Tetragonal Sn2CTe2 from first principles

This crystal was derived from Hf2CS2 (I-4m2; itself a randomly generated crystal) by replacing S by Te, then replacing Hf by Sn.

Method
Structure relaxed by rev-vdW-DF2 in the program VASP.

Computing times, on virtual CPUs of a shared server
Method | k-points | One run
rev-vdW-DF2 (VASP) | 9×9×9 | 2.5 min on 1 CPU
r2SCAN+rVV10 (VASP) | 9×9×9 | 6.8 min on 1 CPU
One run is the wall time to compute the 5-atom cell from scratch, at fixed geometry with those k-points, plus any analysis of its bands, orbitals and charges, which differs between methods.

The cell's proportions changed by 59% as it relaxed. A machine-learned potential finds that this structure, once disturbed, distorts and gains at least 69 meV per atom. The density of states is a broadened average over interpolated bands, and can be 20% or more from the value at the Fermi level itself. The formation energy's elemental references include diamond-cubic C.

Structure
The crystal is tetragonal (I4/mmm). Its primitive cell in fractional coordinates:
a, b, c = 5.063, 5.063, 5.771 Å; α, β, γ = 116.02°, 63.98°, 90°
C 0.5 0.5 0
Te 0.794 0.206 0.4121
Te 0.206 0.794 0.5879
Sn 0.5 0 0
Sn 0 0.5 0

Properties
Formation energy (eV/atom): rev-vdW-DF2 gives 0.583
Volume per atom (Å³): rev-vdW-DF2 gives 23.20
Density of states at E_F (states/eV per atom): rev-vdW-DF2 gives 0.39

It has no band gap in rev-vdW-DF2.

Stability
In rev-vdW-DF2 it is unstable against its elements.